Monoclinic CaSnI4 from first principles

CaSnI4 was built from CaSnBr4 (C2/m; itself a constructed crystal) by replacing Br by I.

The geometry is from rev-vdW-DF2 (VASP, 450 eV cutoff) under symmetry constraints. Single-point runs followed with the hybrid HSE06 (VASP). Values from r2SCAN+rVV10 (VASP) follow a separate relaxation.

Computing times, on virtual CPUs of a shared Intel Xeon server
Method | k-points | One run
rev-vdW-DF2 (VASP) | 6×4×6 | not given
r2SCAN+rVV10 (VASP) | 6×4×6 | not given
TASK (GPAW) | 6×4×6 | 8 min on 2 CPUs
DD-RSH-CAM (VASP) | 3×2×3 | not given
HSE06 (VASP) | 4×2×4 | not given
One run is the wall time to compute the 6-atom cell from scratch, at fixed geometry with those k-points, plus any analysis of its bands, orbitals and charges, which differs between methods. One run of DD-RSH-CAM (VASP) leaves out the run for its permittivity. Semilocal runs correct the energies, forces and stresses of HSE06 (VASP) for a coarse k-mesh, and a single run's time leaves them out.

Spin-orbit coupling is left out of the properties listed below, though the crystal holds I. The formation energy's elemental references include the I2 molecule. The HSE06 k-mesh is coarse, which can put its gap about 0.05 eV off.

{"space_group": "C2/m (No. 12)", "abc_angstrom": [15.894, 4.475, 7.832], "angles": [90, 119.2, 90], "sites": [["Ca", "2a", 0, 0, 0], ["I", "4i", 0.1317, 0, 0.8052], ["I", "4i", 0.6292, 0, 0.2901], ["Sn", "2d", 0, 0.5, 0.5]]}

Property | Method and value
Band gap (eV) | rev-vdW-DF2 gives 2.13, HSE06 gives 2.80, r2SCAN+rVV10 gives 2.43
Formation energy (eV/atom) | rev-vdW-DF2 gives −1.397, r2SCAN+rVV10 gives −1.448
Volume per atom (Å³) | rev-vdW-DF2 gives 40.52, r2SCAN+rVV10 gives 40.82
Bulk modulus (GPa) | rev-vdW-DF2 gives 14, r2SCAN+rVV10 gives 14
Harmonic-mean electron mass (m_e) | rev-vdW-DF2 gives 0.400, HSE06 gives 0.398, r2SCAN+rVV10 gives 0.415
Harmonic-mean hole mass (m_e) | rev-vdW-DF2 gives 0.61, HSE06 gives 0.60, r2SCAN+rVV10 gives 0.66

In rev-vdW-DF2 the gap is indirect; the valence edge is mainly I p and Sn s; the conduction edge is mainly Sn p. LDA in the program GPAW disagrees on the volume per atom, giving 37.51 Å³.

At 0 K, rev-vdW-DF2 finds no imaginary vibration at the zone centre.